Relaxed structures: Fm-3m Li2O(111) on P-3m1 BaMg2Bi2(0001)

7 cells of Li2O(111) on 3 of BaMg2Bi2(0001), with [2-31] along [1-100]; the film is strained by −1.4% and −1.4% in the plane and +0.8% along its normal. The learned potential PET-MAD placed the film on the substrate, for up to three pairs of terminations. DFT then relaxed up to 6 Å on each side of the interface, with the rest of the substrate held and the rest of the film rigid, and the same atoms of each slab alone.

The interface (9 Ba, 18 Bi, 98 Li, 18 Mg and 49 O atoms), relaxed in r2SCAN+rVV10:
192
Lattice="0 8.4186 0 -7.2907 -4.2093 0 0 0 56" pbc="T T F"
Mg -4.864 -2.804 7.117
Mg -2.433 1.406 7.117
Mg -0.003 5.615 7.117
Bi -2.431 -1.402 7.67
Bi -4.861 2.807 7.67
Bi -0.001 2.807 7.67
Ba -7.288 -4.205 9.97
Ba -4.858 0.004 9.97
Ba -2.428 4.213 9.97
Bi -4.861 -2.806 12.173
Bi -2.43 1.403 12.173
Bi 0 5.612 12.173
Mg -2.43 -1.403 13.105
Mg -4.861 2.806 13.105
Mg 0 2.806 13.105
Mg -4.861 -2.806 15.12
Mg -2.43 1.403 15.12
Mg 0 5.612 15.12
Bi -2.43 -1.403 16.051
Bi -4.861 2.806 16.051
Bi 0 2.806 16.051
Ba -4.861 0 18.236
Ba 0 0 18.236
Ba -2.43 4.209 18.236
Bi -4.861 -2.806 20.421
Bi -2.43 1.403 20.421
Bi 0 5.612 20.421
Mg -2.43 -1.403 21.353
Mg -4.861 2.806 21.353
Mg 0 2.806 21.353
Mg -4.861 -2.806 23.368
Mg -2.43 1.403 23.368
Mg 0 5.612 23.368
Bi -2.43 -1.403 24.299
Bi -4.861 2.806 24.299
Bi 0 2.806 24.299
Ba -4.822 0.085 26.494
Ba -2.39 4.215 26.458
Ba -0.02 8.328 26.483
Bi -4.859 -2.797 28.451
Bi -2.379 1.296 28.831
Bi -7.179 1.47 28.928
Mg -7.264 -1.398 29.055
Mg -4.425 3.124 29.798
Mg -2.597 6.786 29.785
Li -4.717 5.487 31.321
Li -2.2 2.731 31.53
Li -3.48 0.145 31.6
Li -0.358 0.502 31.628
Li -1.042 5.796 31.626
Li -5.759 2.094 31.701
Li -6.551 -0.625 31.784
O -4.211 3.446 31.791
O -3.006 6.563 31.779
O -6.203 -2.482 32.402
O -1.019 4.073 32.449
O -5.171 0.503 32.509
O -2.054 1.1 32.5
O -7.258 2.881 32.502
Li -2.816 4.707 32.571
Li -1.721 -0.734 32.937
Li -5.848 4.097 32.911
Li -4.777 -1.292 32.984
Li -3.794 1.765 33.017
Li -0.651 2.281 33.101
Li -6.923 1.068 33.228
Li -6.19 -2.518 34.36
Li -5.134 0.49 34.414
Li -2.055 1.074 34.386
Li -7.264 2.947 34.392
Li -1.112 4.095 34.366
Li -4.117 3.535 34.545
Li -3.059 6.473 34.529
O -4.785 -1.318 35.049
O -1.718 -0.729 35.078
O -6.913 1.089 35.116
O -3.787 1.736 35.074
O -0.654 2.292 35.091
O -5.842 4.109 35.059
O -2.773 4.711 35.079
Li -6.576 -0.71 35.712
Li -3.427 -0.089 35.738
Li -0.309 0.506 35.725
Li -5.541 2.29 35.736
Li -2.37 2.881 35.75
Li -4.504 5.324 35.758
Li -1.32 5.896 35.75
Li -4.823 -1.308 37.069
Li -1.699 -0.707 37.069
Li -6.907 1.097 37.069
Li -3.782 1.698 37.069
Li -0.657 2.3 37.069
Li -5.865 4.104 37.069
Li -2.74 4.705 37.069
O -6.559 -0.707 37.733
O -3.435 -0.106 37.733
O -0.31 0.496 37.733
O -5.518 2.3 37.733
O -2.393 2.901 37.733
O -4.476 5.306 37.733
O -1.352 5.908 37.733
Li -6.212 -2.511 38.397
Li -5.171 0.496 38.397
Li -2.046 1.097 38.397
Li -7.254 2.901 38.397
Li -4.129 3.502 38.397
Li -1.004 4.104 38.397
Li -3.088 6.509 38.397
Li -6.559 -0.707 39.724
Li -3.435 -0.106 39.724
Li -0.31 0.496 39.724
Li -5.518 2.3 39.724
Li -2.393 2.901 39.724
Li -4.476 5.306 39.724
Li -1.352 5.908 39.724
O -6.212 -2.511 40.388
O -5.171 0.496 40.388
O -2.046 1.097 40.388
O -7.254 2.901 40.388
O -4.129 3.502 40.388
O -1.004 4.104 40.388
O -3.088 6.509 40.388
Li -4.823 -1.308 41.052
Li -1.699 -0.707 41.052
Li -6.907 1.097 41.052
Li -3.782 1.698 41.052
Li -0.657 2.3 41.052
Li -5.865 4.104 41.052
Li -2.74 4.705 41.052
Li -6.212 -2.511 42.38
Li -5.171 0.496 42.38
Li -2.046 1.097 42.38
Li -7.254 2.901 42.38
Li -4.129 3.502 42.38
Li -1.004 4.104 42.38
Li -3.088 6.509 42.38
O -4.823 -1.308 43.044
O -1.699 -0.707 43.044
O -6.907 1.097 43.044
O -3.782 1.698 43.044
O -0.657 2.3 43.044
O -5.865 4.104 43.044
O -2.74 4.705 43.044
Li -6.559 -0.707 43.708
Li -3.435 -0.106 43.708
Li -0.31 0.496 43.708
Li -5.518 2.3 43.708
Li -2.393 2.901 43.708
Li -4.476 5.306 43.708
Li -1.352 5.908 43.708
Li -4.822 -1.31 45.018
Li -1.697 -0.709 45.018
Li -6.905 1.095 45.018
Li -3.78 1.697 45.018
Li -0.656 2.298 45.018
Li -5.863 4.102 45.018
Li -2.739 4.703 45.018
O -6.561 -0.711 45.668
O -3.437 -0.11 45.668
O -0.312 0.491 45.668
O -5.519 2.295 45.668
O -2.395 2.897 45.668
O -4.478 5.302 45.668
O -1.353 5.903 45.668
Li -6.21 -2.513 46.333
Li -5.168 0.494 46.333
Li -2.044 1.095 46.333
Li -7.251 2.899 46.333
Li -4.127 3.5 46.333
Li -1.002 4.102 46.333
Li -3.085 6.507 46.333
Li -6.561 -0.711 47.651
Li -3.436 -0.11 47.651
Li -0.311 0.492 47.651
Li -5.519 2.296 47.651
Li -2.394 2.897 47.651
Li -4.478 5.302 47.651
Li -1.353 5.904 47.651
O -6.213 -2.513 48.316
O -5.171 0.493 48.316
O -2.046 1.095 48.316
O -7.254 2.899 48.316
O -4.13 3.5 48.316
O -1.005 4.101 48.316
O -3.088 6.507 48.316
Li -4.822 -1.312 48.954
Li -1.698 -0.711 48.954
Li -6.905 1.093 48.954
Li -3.781 1.695 48.954
Li -0.656 2.296 48.954
Li -5.864 4.1 48.954
Li -2.739 4.701 48.954

The strained slab of Fm-3m Li2O(111) alone (98 Li and 49 O atoms), relaxed in r2SCAN+rVV10:
147
Lattice="0 8.4186 0 -7.2907 -4.2093 0 0 0 30.24" pbc="T T F"
Li -6.539 -0.702 6.533
Li -3.415 -0.101 6.533
Li -0.29 0.5 6.533
Li -5.498 2.305 6.533
Li -2.373 2.906 6.533
Li -4.456 5.311 6.533
Li -1.332 5.913 6.533
O -6.192 -2.506 7.169
O -5.15 0.5 7.169
O -2.026 1.102 7.169
O -7.234 2.906 7.169
O -4.109 3.507 7.169
O -0.984 4.108 7.169
O -3.067 6.514 7.169
Li -4.803 -1.304 7.839
Li -1.679 -0.702 7.839
Li -6.887 1.102 7.839
Li -3.762 1.703 7.839
Li -0.637 2.304 7.839
Li -5.845 4.109 7.839
Li -2.72 4.71 7.839
Li -6.192 -2.506 9.161
Li -5.151 0.501 9.161
Li -2.026 1.102 9.161
Li -7.234 2.906 9.161
Li -4.109 3.507 9.161
Li -0.985 4.109 9.161
Li -3.068 6.514 9.161
O -4.804 -1.303 9.822
O -1.679 -0.702 9.822
O -6.887 1.102 9.822
O -3.762 1.703 9.822
O -0.638 2.305 9.822
O -5.845 4.109 9.822
O -2.721 4.71 9.822
Li -6.54 -0.702 10.486
Li -3.415 -0.1 10.486
Li -0.291 0.501 10.486
Li -5.499 2.305 10.486
Li -2.374 2.906 10.486
Li -4.457 5.311 10.486
Li -1.332 5.913 10.486
Li -4.804 -1.303 11.801
Li -1.68 -0.701 11.801
Li -6.887 1.103 11.801
Li -3.763 1.704 11.801
Li -0.638 2.305 11.801
Li -5.846 4.109 11.801
Li -2.721 4.711 11.801
O -6.54 -0.701 12.465
O -3.416 -0.1 12.465
O -0.291 0.501 12.465
O -5.499 2.305 12.465
O -2.374 2.907 12.465
O -4.457 5.312 12.465
O -1.333 5.913 12.465
Li -6.193 -2.505 13.129
Li -5.152 0.501 13.129
Li -2.027 1.103 13.129
Li -7.235 2.907 13.129
Li -4.11 3.508 13.129
Li -0.985 4.109 13.129
Li -3.068 6.514 13.129
Li -6.54 -0.701 14.457
Li -3.416 -0.1 14.457
Li -0.291 0.501 14.457
Li -5.499 2.305 14.457
Li -2.374 2.907 14.457
Li -4.457 5.312 14.457
Li -1.333 5.913 14.457
O -6.193 -2.505 15.121
O -5.152 0.501 15.121
O -2.027 1.103 15.121
O -7.235 2.907 15.121
O -4.11 3.508 15.121
O -0.985 4.109 15.121
O -3.068 6.514 15.121
Li -4.804 -1.303 15.785
Li -1.68 -0.701 15.785
Li -6.887 1.103 15.785
Li -3.763 1.704 15.785
Li -0.638 2.305 15.785
Li -5.846 4.109 15.785
Li -2.721 4.711 15.785
Li -6.193 -2.505 17.112
Li -5.152 0.501 17.112
Li -2.027 1.103 17.112
Li -7.235 2.907 17.112
Li -4.11 3.508 17.112
Li -0.985 4.109 17.112
Li -3.068 6.514 17.112
O -4.804 -1.303 17.776
O -1.68 -0.701 17.776
O -6.887 1.103 17.776
O -3.763 1.704 17.776
O -0.638 2.305 17.776
O -5.846 4.109 17.776
O -2.721 4.711 17.776
Li -6.54 -0.701 18.44
Li -3.416 -0.1 18.44
Li -0.291 0.501 18.44
Li -5.499 2.305 18.44
Li -2.374 2.907 18.44
Li -4.457 5.312 18.44
Li -1.333 5.913 18.44
Li -4.803 -1.305 19.751
Li -1.678 -0.703 19.751
Li -6.886 1.101 19.751
Li -3.761 1.702 19.751
Li -0.636 2.303 19.751
Li -5.844 4.107 19.751
Li -2.72 4.709 19.751
O -6.542 -0.706 20.401
O -3.417 -0.105 20.401
O -0.293 0.497 20.401
O -5.5 2.301 20.401
O -2.376 2.902 20.401
O -4.459 5.307 20.401
O -1.334 5.909 20.401
Li -6.191 -2.508 21.065
Li -5.149 0.499 21.065
Li -2.025 1.1 21.065
Li -7.232 2.904 21.065
Li -4.108 3.506 21.065
Li -0.983 4.107 21.065
Li -3.066 6.512 21.065
Li -6.542 -0.705 22.384
Li -3.417 -0.104 22.384
Li -0.292 0.497 22.384
Li -5.5 2.301 22.384
Li -2.375 2.902 22.384
Li -4.458 5.308 22.384
Li -1.334 5.909 22.384
O -6.194 -2.508 23.048
O -5.152 0.499 23.048
O -2.027 1.1 23.048
O -7.235 2.904 23.048
O -4.111 3.505 23.048
O -0.986 4.107 23.048
O -3.069 6.512 23.048
Li -4.803 -1.307 23.686
Li -1.678 -0.705 23.686
Li -6.886 1.099 23.686
Li -3.761 1.7 23.686
Li -0.637 2.301 23.686
Li -5.845 4.105 23.686
Li -2.72 4.707 23.686
